Relaxed structures from a DFT study of interstitial Zn in Ge (Fd-3m)

They can include metastable forms and reference structures, such as a clean host or a free molecule. Learned potentials proposed many of the starting structures, and made any amorphous part.

A periodic cell (Ge256Zn, charge +2), relaxed in HSE06:
257
Lattice="-11.372 11.372 11.372 11.372 -11.372 11.372 11.372 11.372 -11.372" pbc="T T T"
Ge 12.856 7.171 -7.171
Ge 9.929 9.968 -7.129
Ge 8.476 5.686 -5.686
Zn 11.371 5.686 -5.687
Ge 14.267 5.686 -5.686
Ge 11.372 8.582 -5.686
Ge 8.527 11.387 -5.684
Ge 5.685 14.218 -5.685
Ge 7.085 9.972 -4.28
Ge 7.089 4.243 -4.243
Ge 12.856 4.201 -4.201
Ge 9.887 7.171 -4.202
Ge 8.516 2.831 -2.83
Ge 14.284 2.773 -2.774
Ge 5.671 5.688 -2.842
Ge 11.372 5.686 -2.791
Ge 8.459 8.599 -2.773
Ge 5.675 11.383 -2.837
Ge 7.095 1.41 -1.41
Ge 12.778 1.4 -1.4
Ge 18.482 1.424 -1.424
Ge 9.929 4.243 -1.404
Ge 4.258 4.261 -1.418
Ge 15.658 4.28 -1.4
Ge 1.42 7.106 -1.421
Ge 7.085 7.092 -1.4
Ge 12.814 7.129 -1.404
Ge 4.261 9.949 -1.424
Ge 9.966 9.972 -1.4
Ge 7.109 12.797 -1.424
Ge 4.268 15.633 -1.428
Ge 2.849 0.01 -0.01
Ge 8.531 -0.003 0.002
Ge 14.221 -0.01 0.011
Ge 19.903 0.003 -0.003
Ge 0.001 2.846 -0.001
Ge 5.683 2.845 0.003
Ge 11.373 2.842 0.014
Ge 17.068 2.837 0.01
Ge 2.84 5.687 0.001
Ge 8.527 5.688 0.014
Ge 14.216 5.684 0.014
Ge -0.002 8.526 -0.001
Ge 5.675 8.535 0.011
Ge 11.37 8.53 0.014
Ge 2.84 11.369 -0.003
Ge 8.522 11.383 0.011
Ge 5.688 14.217 -0.003
Ge 2.844 17.06 -0.015
Ge 1.405 -1.4 1.4
Ge 7.11 -1.423 1.423
Ge 12.789 -1.425 1.425
Ge 18.467 -1.41 1.41
Ge 4.262 1.425 1.423
Ge 9.946 1.418 1.428
Ge 15.634 1.424 1.425
Ge 1.42 4.266 1.421
Ge 7.104 4.261 1.428
Ge 12.793 4.265 1.432
Ge -1.421 7.106 1.421
Ge 4.26 7.103 1.425
Ge 9.951 7.107 1.432
Ge 1.425 9.944 1.418
Ge 7.109 9.949 1.425
Ge 4.276 12.782 1.41
Ge 1.443 15.615 1.404
Ge 2.913 -2.773 2.773
Ge 8.534 -2.842 2.842
Ge 14.211 -2.845 2.845
Ge 19.888 -2.83 2.831
Ge 0.001 0.014 2.842
Ge 5.696 0.011 2.837
Ge 11.373 0 2.845
Ge 17.055 0.003 2.845
Ge -2.842 2.847 2.845
Ge 2.843 2.848 2.842
Ge 8.53 2.845 2.846
Ge 14.215 2.842 2.848
Ge 0 5.686 2.843
Ge 5.685 5.687 2.846
Ge 2.841 8.525 2.845
Ge 8.528 8.53 2.848
Ge 14.213 8.527 2.847
Ge -0.002 11.358 2.842
Ge 5.688 11.369 2.845
Ge 2.855 14.203 2.83
Ge 0 17.058 2.79
Ge 11.372 5.686 2.85
Ge 18.461 -4.243 4.243
Ge 1.442 12.776 4.243
Ge -1.486 15.573 4.201
Ge 4.281 15.615 4.243
Ge 7.117 -4.265 4.265
Ge 12.79 -4.264 4.264
Ge 4.286 -1.4 4.28
Ge 9.951 -1.421 4.266
Ge 15.63 -1.418 4.261
Ge 1.421 1.432 4.265
Ge 7.111 1.426 4.268
Ge 12.792 1.421 4.265
Ge 18.476 1.428 4.261
Ge -1.422 4.268 4.264
Ge 4.264 4.266 4.266
Ge 9.95 4.264 4.268
Ge 15.636 4.266 4.265
Ge -4.265 7.106 4.266
Ge 1.421 7.104 4.264
Ge 7.107 7.106 4.266
Ge 12.793 7.108 4.268
Ge -1.421 9.94 4.265
Ge 4.267 9.944 4.261
Ge 9.951 9.951 4.266
Ge 7.113 12.79 4.261
Ge 8.536 -5.686 5.686
Ge 14.207 -5.686 5.686
Ge 5.7 -2.842 5.684
Ge 11.372 -2.843 5.686
Ge 17.043 -2.842 5.688
Ge 2.844 0.015 5.684
Ge 8.531 0.001 5.685
Ge 14.212 0.001 5.687
Ge 5.686 2.846 5.685
Ge 11.372 2.843 5.686
Ge 0 2.851 5.686
Ge -2.844 5.686 5.686
Ge 2.843 5.686 5.686
Ge 8.528 5.686 5.686
Ge 14.215 5.686 5.686
Ge -5.687 8.527 5.685
Ge 0 8.522 5.686
Ge 5.686 8.527 5.687
Ge 11.372 8.529 5.686
Ge -2.845 11.358 5.684
Ge 2.844 11.358 5.688
Ge 8.531 11.372 5.687
Ge -0.001 14.163 5.686
Ge 5.7 14.214 5.688
Ge 7.117 -7.107 7.107
Ge 12.79 -7.108 7.108
Ge 9.954 -4.264 7.108
Ge 15.626 -4.265 7.107
Ge 4.282 -4.243 7.129
Ge 1.443 -1.403 7.129
Ge 7.114 -1.418 7.111
Ge 12.792 -1.421 7.106
Ge -1.421 1.432 7.107
Ge 4.268 1.428 7.111
Ge 9.951 1.421 7.106
Ge 15.632 1.425 7.103
Ge -4.265 4.266 7.106
Ge 1.421 4.268 7.108
Ge 7.107 4.266 7.106
Ge 12.793 4.264 7.104
Ge -7.108 7.106 7.106
Ge -1.422 7.104 7.108
Ge 4.264 7.107 7.106
Ge 9.95 7.108 7.104
Ge -4.268 9.944 7.111
Ge 1.421 9.94 7.107
Ge 7.111 9.947 7.103
Ge -1.443 12.776 7.129
Ge 4.286 12.772 7.092
Ge 8.534 -8.53 8.53
Ge 14.211 -8.527 8.527
Ge 5.7 -5.688 8.53
Ge 11.372 -5.686 8.529
Ge 2.855 -2.83 8.542
Ge 8.532 -2.845 8.527
Ge 14.209 -2.842 8.53
Ge -0.002 0.015 8.53
Ge 5.688 0.003 8.527
Ge 11.371 -0.001 8.526
Ge -2.844 2.848 8.53
Ge 2.841 2.847 8.527
Ge 8.528 2.842 8.524
Ge 14.213 2.845 8.525
Ge -5.686 5.687 8.526
Ge 0 5.686 8.529
Ge 5.685 5.685 8.526
Ge 11.372 5.686 8.521
Ge -2.842 8.526 8.527
Ge 2.843 8.524 8.53
Ge 8.53 8.527 8.525
Ge -5.689 11.369 8.527
Ge 0.001 11.358 8.53
Ge 5.696 11.361 8.535
Ge 12.789 -9.947 9.947
Ge 9.954 -1.425 9.946
Ge 7.109 1.424 9.947
Ge 12.797 1.418 9.944
Ge 4.26 4.269 9.947
Ge 9.951 4.265 9.94
Ge -4.261 7.104 9.946
Ge 7.104 7.111 9.944
Ge 12.793 7.107 9.94
Ge -7.11 9.949 9.947
Ge 4.262 9.947 9.948
Ge 9.946 9.954 9.944
Ge 9.951 -7.106 9.951
Ge 7.113 -4.261 9.954
Ge 4.276 -1.41 9.962
Ge 1.425 1.428 9.954
Ge -1.421 4.266 9.951
Ge 1.42 7.107 9.951
Ge -1.426 9.944 9.954
Ge 8.531 -5.687 11.373
Ge 5.688 -2.845 11.375
Ge 2.84 0.003 11.375
Ge 8.522 -0.011 11.361
Ge -0.001 2.846 11.373
Ge 5.675 2.837 11.361
Ge 11.37 2.842 11.357
Ge -2.841 5.687 11.371
Ge 2.84 5.685 11.371
Ge 8.528 5.684 11.358
Ge -5.676 8.535 11.361
Ge 0.001 8.527 11.372
Ge 5.683 8.527 11.369
Ge 11.373 8.53 11.358
Ge 9.946 -9.944 12.79
Ge 7.111 -7.103 12.797
Ge 4.267 -4.261 12.8
Ge 1.425 -1.418 12.8
Ge 7.109 -1.425 12.795
Ge -1.418 1.426 12.797
Ge 4.261 1.424 12.796
Ge 9.966 1.399 12.771
Ge -4.259 4.261 12.79
Ge 1.42 4.266 12.793
Ge 7.085 4.28 12.772
Ge -7.086 7.092 12.772
Ge -1.421 7.106 12.793
Ge 4.258 7.111 12.79
Ge 9.928 7.129 12.776
Ge 8.459 2.773 14.145
Ge 5.686 -5.687 14.217
Ge 8.528 -2.848 14.214
Ge -0.001 0.001 14.218
Ge 5.675 -0.011 14.209
Ge -2.84 2.845 14.217
Ge 2.837 2.842 14.214
Ge -5.672 5.688 14.214
Ge 0 5.686 14.215
Ge 5.671 5.685 14.214
Ge 4.26 -1.425 15.64
Ge 1.42 1.421 15.638
Ge -1.418 4.264 15.636
Ge 4.254 4.265 15.637
Ge 7.085 1.4 15.652
Ge 2.84 -0.001 17.057
Ge 0 2.843 17.058
Ge 5.671 2.842 17.056
Ge 1.42 -1.421 18.478
Ge -1.421 1.421 18.478
Ge 4.258 1.418 18.483
Ge 2.843 -2.842 19.896
Ge 0.001 0.001 19.898

A periodic cell (Ge256Zn, charge +1, net moment 1 μB), relaxed in HSE06:
257
Lattice="-11.372 11.372 11.372 11.372 -11.372 11.372 11.372 11.372 -11.372" pbc="T T T"
Ge 12.858 7.173 -7.172
Ge 9.935 9.968 -7.123
Ge 8.485 5.687 -5.686
Zn 11.372 5.685 -5.685
Ge 14.258 5.686 -5.685
Ge 11.371 8.573 -5.686
Ge 8.524 11.383 -5.683
Ge 5.684 14.219 -5.685
Ge 7.082 9.975 -4.271
Ge 12.86 4.198 -4.198
Ge 7.09 4.25 -4.249
Ge 9.884 7.173 -4.199
Ge 8.521 2.836 -2.835
Ge 14.284 2.773 -2.774
Ge 5.675 5.69 -2.839
Ge 11.372 5.686 -2.8
Ge 8.459 8.598 -2.774
Ge 5.671 11.387 -2.838
Ge 7.101 1.415 -1.415
Ge 12.787 1.397 -1.397
Ge 18.483 1.422 -1.422
Ge 9.935 4.25 -1.404
Ge 4.26 4.264 -1.418
Ge 15.66 4.271 -1.397
Ge 1.42 7.107 -1.422
Ge 7.082 7.102 -1.397
Ge 12.808 7.122 -1.404
Ge 4.26 9.951 -1.422
Ge 9.956 9.975 -1.397
Ge 7.107 12.797 -1.422
Ge 4.267 15.636 -1.426
Ge 2.847 0.014 -0.014
Ge 8.531 -0.001 0.001
Ge 14.22 -0.015 0.015
Ge 19.904 0.001 -0.001
Ge 0.001 2.846 -0.002
Ge 5.684 2.846 0.001
Ge 11.374 2.839 0.011
Ge 17.072 2.838 0.014
Ge 2.84 5.687 0.001
Ge 8.524 5.689 0.011
Ge 14.218 5.683 0.011
Ge 5.671 8.535 0.014
Ge 11.369 8.533 0.011
Ge 2.839 11.371 -0.001
Ge 8.524 11.387 0.014
Ge 5.687 14.218 -0.001
Ge 2.847 17.062 -0.011
Ge 1.415 -1.397 1.398
Ge 7.111 -1.422 1.422
Ge 12.791 -1.429 1.43
Ge 18.472 -1.414 1.415
Ge 4.264 1.425 1.422
Ge 9.949 1.418 1.426
Ge 15.636 1.422 1.425
Ge 1.42 4.266 1.422
Ge 7.104 4.263 1.427
Ge 12.793 4.265 1.429
Ge -1.421 7.107 1.422
Ge 4.256 7.106 1.429
Ge 9.95 7.108 1.428
Ge 1.422 9.946 1.419
Ge 7.108 9.95 1.425
Ge 4.271 12.787 1.415
Ge 1.436 15.622 1.404
Ge 2.911 -2.775 2.774
Ge 8.532 -2.842 2.842
Ge 14.213 -2.847 2.847
Ge 19.893 -2.835 2.836
Ge 0.002 0.011 2.839
Ge 5.699 0.014 2.838
Ge 11.372 -0.002 2.846
Ge 17.056 0.001 2.846
Ge -2.839 2.845 2.847
Ge 2.843 2.847 2.842
Ge 8.532 2.847 2.845
Ge 14.215 2.843 2.847
Ge 0 5.686 2.843
Ge 5.684 5.687 2.846
Ge 11.371 5.686 2.848
Ge -2.844 8.526 2.842
Ge 2.839 8.528 2.847
Ge 8.528 8.53 2.847
Ge 14.211 8.525 2.845
Ge -0.003 11.362 2.839
Ge 5.687 11.371 2.846
Ge 2.85 14.207 2.836
Ge -0.001 17.058 2.799
Ge 18.461 -4.249 4.25
Ge 1.437 12.776 4.25
Ge -1.487 15.572 4.199
Ge 4.281 15.621 4.25
Ge 7.114 -4.265 4.264
Ge 12.791 -4.265 4.266
Ge 4.288 -1.397 4.271
Ge 9.95 -1.422 4.266
Ge 15.631 -1.418 4.264
Ge 1.421 1.429 4.264
Ge 7.114 1.429 4.267
Ge 12.791 1.422 4.266
Ge 18.475 1.427 4.264
Ge -1.421 4.267 4.266
Ge 4.264 4.265 4.266
Ge 9.951 4.265 4.266
Ge 15.636 4.267 4.266
Ge -4.264 7.107 4.266
Ge 1.42 7.106 4.266
Ge 7.108 7.106 4.266
Ge 12.792 7.107 4.266
Ge -1.422 9.944 4.264
Ge 4.268 9.945 4.264
Ge 9.952 9.95 4.266
Ge 7.112 12.79 4.264
Ge 8.533 -5.686 5.686
Ge 14.21 -5.686 5.686
Ge 5.696 -2.839 5.683
Ge 11.371 -2.843 5.686
Ge 17.046 -2.838 5.689
Ge 2.846 0.011 5.683
Ge 8.531 0.001 5.685
Ge 14.211 0.002 5.687
Ge -0.001 2.847 5.686
Ge 5.687 2.846 5.685
Ge 11.371 2.843 5.686
Ge -2.843 5.686 5.686
Ge 2.842 5.686 5.686
Ge 8.529 5.686 5.686
Ge 14.214 5.687 5.687
Ge 0 8.525 5.686
Ge 5.688 8.526 5.687
Ge 11.372 8.529 5.686
Ge -2.847 11.362 5.683
Ge 2.847 11.361 5.689
Ge 8.532 11.37 5.687
Ge 0 14.172 5.686
Ge 5.696 14.211 5.689
Ge 7.114 -7.108 7.108
Ge 12.791 -7.106 7.107
Ge 9.952 -4.265 7.106
Ge 15.629 -4.263 7.108
Ge 4.281 -4.25 7.123
Ge 1.436 -1.404 7.123
Ge 7.111 -1.418 7.109
Ge 12.792 -1.421 7.106
Ge -1.423 1.428 7.108
Ge 4.267 1.426 7.108
Ge 9.951 1.422 7.107
Ge 15.628 1.43 7.106
Ge -4.265 4.266 7.106
Ge 1.42 4.266 7.106
Ge 7.107 4.266 7.107
Ge 12.792 4.266 7.106
Ge -7.108 7.107 7.107
Ge -1.421 7.106 7.107
Ge 4.264 7.106 7.106
Ge 9.951 7.106 7.106
Ge -4.268 9.946 7.109
Ge 1.422 9.943 7.108
Ge 7.115 9.942 7.106
Ge -1.437 12.777 7.123
Ge 4.289 12.769 7.101
Ge 8.532 -8.53 8.53
Ge 14.214 -8.524 8.525
Ge 5.696 -5.689 8.533
Ge 11.371 -5.686 8.529
Ge 2.849 -2.836 8.537
Ge 8.529 -2.847 8.525
Ge 14.21 -2.841 8.53
Ge -0.004 0.011 8.533
Ge 5.686 0.001 8.526
Ge 11.37 -0.001 8.526
Ge -2.845 2.847 8.53
Ge 2.838 2.844 8.525
Ge 8.527 2.842 8.526
Ge 14.21 2.848 8.528
Ge -5.685 5.688 8.526
Ge 0 5.686 8.529
Ge 5.684 5.685 8.526
Ge 11.372 5.686 8.525
Ge -2.839 8.528 8.525
Ge 2.844 8.525 8.53
Ge 8.533 8.524 8.528
Ge -5.687 11.372 8.526
Ge 0.003 11.361 8.533
Ge 5.7 11.357 8.534
Ge 12.791 -9.942 9.943
Ge 9.952 -1.429 9.943
Ge 7.107 1.422 9.947
Ge 12.794 1.419 9.946
Ge 4.256 4.266 9.942
Ge 9.95 4.265 9.944
Ge -4.257 7.106 9.943
Ge 7.104 7.108 9.946
Ge 12.794 7.108 9.944
Ge -7.108 9.951 9.947
Ge 9.949 9.954 9.946
Ge 9.951 -7.106 9.95
Ge 7.112 -4.263 9.954
Ge 4.27 -1.415 9.957
Ge 1.422 1.426 9.954
Ge -1.421 4.265 9.95
Ge 1.42 7.106 9.95
Ge -1.423 9.946 9.954
Ge 4.264 9.947 9.95
Ge 8.531 -5.687 11.374
Ge 5.686 -2.845 11.373
Ge 11.37 -2.846 11.371
Ge 2.84 0.001 11.373
Ge 8.523 -0.014 11.358
Ge -0.002 2.846 11.374
Ge 5.671 2.838 11.358
Ge 11.368 2.839 11.361
Ge -2.841 5.687 11.37
Ge 2.839 5.685 11.37
Ge 8.524 5.683 11.361
Ge -5.672 8.534 11.358
Ge 0.001 8.526 11.374
Ge 5.685 8.526 11.371
Ge 11.375 8.533 11.361
Ge 9.949 -9.945 12.79
Ge 7.115 -7.105 12.802
Ge 4.267 -4.263 12.799
Ge 1.422 -1.418 12.799
Ge 7.107 -1.425 12.794
Ge -1.42 1.429 12.801
Ge 4.26 1.422 12.794
Ge 9.956 1.397 12.769
Ge -4.26 4.264 12.791
Ge 1.42 4.266 12.794
Ge 7.082 4.271 12.769
Ge -7.083 7.102 12.769
Ge -1.421 7.106 12.794
Ge 4.259 7.109 12.79
Ge 9.935 7.124 12.776
Ge 8.46 2.775 14.146
Ge 5.687 -5.686 14.218
Ge -0.001 0.002 14.218
Ge 5.672 -0.014 14.21
Ge -2.842 2.847 14.219
Ge 2.839 2.842 14.214
Ge -5.676 5.689 14.211
Ge -0.001 5.686 14.215
Ge 5.674 5.684 14.211
Ge 4.257 -1.429 15.639
Ge 1.42 1.422 15.638
Ge 7.083 1.398 15.642
Ge -1.42 4.266 15.638
Ge 4.257 4.265 15.636
Ge 5.684 -2.845 17.057
Ge 2.84 -0.001 17.057
Ge 0 2.843 17.058
Ge 5.675 2.84 17.055
Ge 1.42 -1.421 18.478
Ge -1.421 1.422 18.478
Ge 4.26 1.419 18.48
Ge 2.844 -2.841 19.897
Ge 0.001 0.002 19.898

A periodic cell (Ge256Zn, charge +2), relaxed in r2SCAN:
257
Lattice="-11.352 11.352 11.352 11.352 -11.352 11.352 11.352 11.352 -11.352" pbc="T T T"
Ge 12.829 7.154 -7.154
Ge 9.91 9.951 -7.117
Ge 8.459 5.676 -5.676
Zn 11.351 5.676 -5.676
Ge 14.243 5.676 -5.676
Ge 11.351 8.568 -5.676
Ge 8.512 11.366 -5.674
Ge 5.675 14.192 -5.675
Ge 7.074 9.953 -4.272
Ge 7.075 4.235 -4.235
Ge 12.829 4.198 -4.198
Ge 9.873 7.154 -4.198
Ge 8.5 2.825 -2.825
Ge 14.255 2.772 -2.772
Ge 5.661 5.678 -2.836
Ge 11.351 5.676 -2.784
Ge 8.447 8.58 -2.771
Ge 5.665 11.362 -2.832
Ge 7.082 1.407 -1.407
Ge 12.755 1.398 -1.398
Ge 18.449 1.421 -1.421
Ge 9.91 4.235 -1.4
Ge 4.249 4.253 -1.415
Ge 15.629 4.272 -1.398
Ge 1.417 7.093 -1.419
Ge 7.073 7.08 -1.398
Ge 12.792 7.117 -1.4
Ge 4.253 9.931 -1.421
Ge 9.947 9.954 -1.398
Ge 7.096 12.774 -1.421
Ge 4.26 15.605 -1.426
Ge 2.843 0.01 -0.01
Ge 8.515 -0.003 0.003
Ge 14.195 -0.01 0.01
Ge 19.867 0.002 -0.002
Ge 0 2.84 0
Ge 5.672 2.84 0.003
Ge 11.353 2.837 0.014
Ge 17.037 2.832 0.01
Ge 2.834 5.677 0.001
Ge 8.512 5.678 0.015
Ge 14.19 5.674 0.014
Ge 5.665 8.52 0.01
Ge 11.349 8.515 0.015
Ge 2.835 11.349 -0.003
Ge 8.507 11.362 0.01
Ge 5.678 14.192 -0.003
Ge 2.839 17.029 -0.014
Ge 1.403 -1.399 1.399
Ge 7.097 -1.421 1.421
Ge 12.766 -1.423 1.423
Ge 18.434 -1.407 1.407
Ge 4.254 1.422 1.421
Ge 9.928 1.416 1.425
Ge 15.606 1.421 1.422
Ge 1.417 4.258 1.419
Ge 7.091 4.253 1.426
Ge 12.769 4.258 1.429
Ge -1.419 7.094 1.419
Ge 4.252 7.091 1.423
Ge 9.933 7.094 1.429
Ge 1.422 9.926 1.415
Ge 7.096 9.931 1.422
Ge 4.268 12.759 1.407
Ge 1.44 15.587 1.4
Ge 2.904 -2.772 2.772
Ge 8.518 -2.837 2.837
Ge 14.185 -2.839 2.839
Ge 19.853 -2.826 2.826
Ge 0.001 0.014 2.837
Ge 5.685 0.01 2.832
Ge 11.352 -0.001 2.84
Ge 17.025 0.002 2.84
Ge -2.837 2.842 2.84
Ge 2.838 2.843 2.837
Ge 8.515 2.839 2.842
Ge 14.19 2.837 2.843
Ge -0.001 5.676 2.838
Ge 5.674 5.677 2.841
Ge 11.351 5.676 2.846
Ge 2.836 8.51 2.839
Ge 8.512 8.515 2.843
Ge 14.188 8.512 2.842
Ge -0.003 11.337 2.836
Ge 5.678 11.349 2.84
Ge 2.85 14.177 2.825
Ge -0.001 17.028 2.784
Ge 18.428 -4.235 4.235
Ge 1.44 12.752 4.235
Ge -1.479 15.55 4.198
Ge 4.275 15.587 4.235
Ge 7.104 -4.258 4.258
Ge 12.767 -4.257 4.257
Ge 4.277 -1.398 4.272
Ge 9.933 -1.419 4.258
Ge 15.602 -1.416 4.253
Ge 1.417 1.429 4.258
Ge 7.098 1.423 4.261
Ge 12.769 1.419 4.258
Ge 18.443 1.425 4.253
Ge -1.42 4.26 4.257
Ge 4.256 4.258 4.258
Ge 9.932 4.257 4.261
Ge 15.608 4.258 4.258
Ge -4.258 7.094 4.258
Ge 1.418 7.091 4.257
Ge 7.094 7.094 4.258
Ge 12.77 7.095 4.261
Ge -1.419 9.922 4.258
Ge 4.259 9.926 4.253
Ge 9.933 9.933 4.258
Ge 7.101 12.767 4.253
Ge 8.521 -5.676 5.676
Ge 14.181 -5.676 5.676
Ge 5.69 -2.837 5.674
Ge 11.351 -2.838 5.676
Ge 17.013 -2.837 5.678
Ge 2.839 0.014 5.674
Ge 8.516 0 5.675
Ge 14.187 0 5.677
Ge -0.001 2.846 5.676
Ge 5.676 2.841 5.675
Ge 11.351 2.837 5.676
Ge -2.839 5.676 5.676
Ge 2.838 5.676 5.676
Ge 8.513 5.676 5.676
Ge 14.19 5.676 5.676
Ge -0.001 8.506 5.676
Ge 5.676 8.511 5.677
Ge 11.351 8.514 5.676
Ge -2.84 11.337 5.674
Ge 2.839 11.337 5.678
Ge 8.516 11.351 5.677
Ge -0.001 14.136 5.676
Ge 5.689 14.188 5.678
Ge 7.104 -7.094 7.094
Ge 12.766 -7.096 7.095
Ge 9.936 -4.257 7.095
Ge 15.598 -4.258 7.094
Ge 4.275 -4.235 7.117
Ge 1.44 -1.4 7.117
Ge 7.101 -1.416 7.099
Ge 12.769 -1.419 7.094
Ge -1.419 1.429 7.095
Ge 4.26 1.426 7.099
Ge 9.933 1.419 7.094
Ge 15.605 1.422 7.091
Ge -4.258 4.258 7.094
Ge 1.418 4.261 7.095
Ge 7.094 4.258 7.094
Ge 12.77 4.256 7.091
Ge -7.096 7.094 7.094
Ge -1.42 7.091 7.095
Ge 4.256 7.094 7.094
Ge 9.932 7.095 7.091
Ge -4.261 9.926 7.099
Ge 1.417 9.923 7.094
Ge 7.098 9.929 7.091
Ge -1.442 12.752 7.117
Ge 4.277 12.75 7.08
Ge 8.518 -8.515 8.515
Ge 14.185 -8.513 8.513
Ge 5.689 -5.678 8.515
Ge 11.351 -5.676 8.515
Ge 2.85 -2.825 8.527
Ge 8.517 -2.84 8.512
Ge 14.184 -2.837 8.515
Ge -0.003 0.015 8.516
Ge 5.678 0.003 8.512
Ge 11.35 -0.001 8.511
Ge -2.84 2.843 8.515
Ge 2.836 2.842 8.513
Ge 8.512 2.837 8.509
Ge 14.188 2.839 8.51
Ge -5.676 5.677 8.511
Ge -0.001 5.676 8.515
Ge 5.675 5.675 8.512
Ge 11.351 5.676 8.506
Ge -2.837 8.51 8.513
Ge 2.838 8.509 8.515
Ge 8.515 8.512 8.51
Ge -5.68 11.349 8.512
Ge 0.001 11.338 8.515
Ge 5.685 11.342 8.52
Ge 12.766 -9.93 9.93
Ge 9.933 -7.094 9.933
Ge 7.101 -4.253 9.936
Ge 4.268 -1.407 9.945
Ge 9.936 -1.423 9.929
Ge 1.422 1.426 9.937
Ge 7.096 1.421 9.93
Ge 12.774 1.415 9.926
Ge -1.419 4.258 9.933
Ge 4.253 4.261 9.93
Ge 9.933 4.257 9.923
Ge -4.254 7.091 9.929
Ge 1.417 7.094 9.933
Ge 7.091 7.099 9.927
Ge 12.77 7.094 9.923
Ge -7.098 9.931 9.93
Ge -1.424 9.927 9.936
Ge 4.254 9.93 9.931
Ge 9.928 9.936 9.927
Ge 8.507 -0.01 11.342
Ge 5.665 2.832 11.342
Ge 11.349 2.836 11.337
Ge 8.512 5.674 11.338
Ge -5.667 8.52 11.342
Ge 5.673 8.512 11.349
Ge 11.353 8.515 11.338
Ge 8.516 -5.677 11.353
Ge 5.678 -2.84 11.355
Ge 11.35 -2.841 11.351
Ge 2.835 0.003 11.355
Ge -0.002 2.841 11.353
Ge -2.836 5.677 11.352
Ge 2.835 5.675 11.352
Ge 0 8.511 11.353
Ge 9.928 -9.927 12.768
Ge 7.098 -7.091 12.775
Ge 4.259 -4.253 12.777
Ge 1.422 -1.415 12.778
Ge 7.096 -1.422 12.773
Ge -1.416 1.423 12.775
Ge 4.253 1.421 12.773
Ge 9.947 1.398 12.75
Ge -4.251 4.253 12.768
Ge 1.417 4.258 12.771
Ge 7.074 4.272 12.75
Ge -7.075 7.08 12.75
Ge -1.419 7.094 12.771
Ge 4.25 7.099 12.768
Ge 9.91 7.117 12.753
Ge 8.447 2.771 14.123
Ge 5.676 -5.677 14.192
Ge 8.512 -2.843 14.189
Ge -0.002 0.001 14.193
Ge 5.665 -0.01 14.184
Ge -2.835 2.839 14.192
Ge 2.832 2.837 14.189
Ge -5.662 5.678 14.189
Ge -0.001 5.676 14.19
Ge 5.661 5.674 14.189
Ge 4.252 -1.423 15.613
Ge 1.417 1.419 15.61
Ge 7.073 1.398 15.624
Ge -1.416 4.257 15.609
Ge 4.246 4.257 15.61
Ge 5.675 -2.841 17.027
Ge 2.834 -0.001 17.027
Ge -0.001 2.837 17.028
Ge 5.661 2.836 17.026
Ge 1.417 -1.419 18.446
Ge -1.419 1.419 18.446
Ge 4.25 1.415 18.451
Ge 2.838 -2.837 19.861
Ge 0 0 19.864
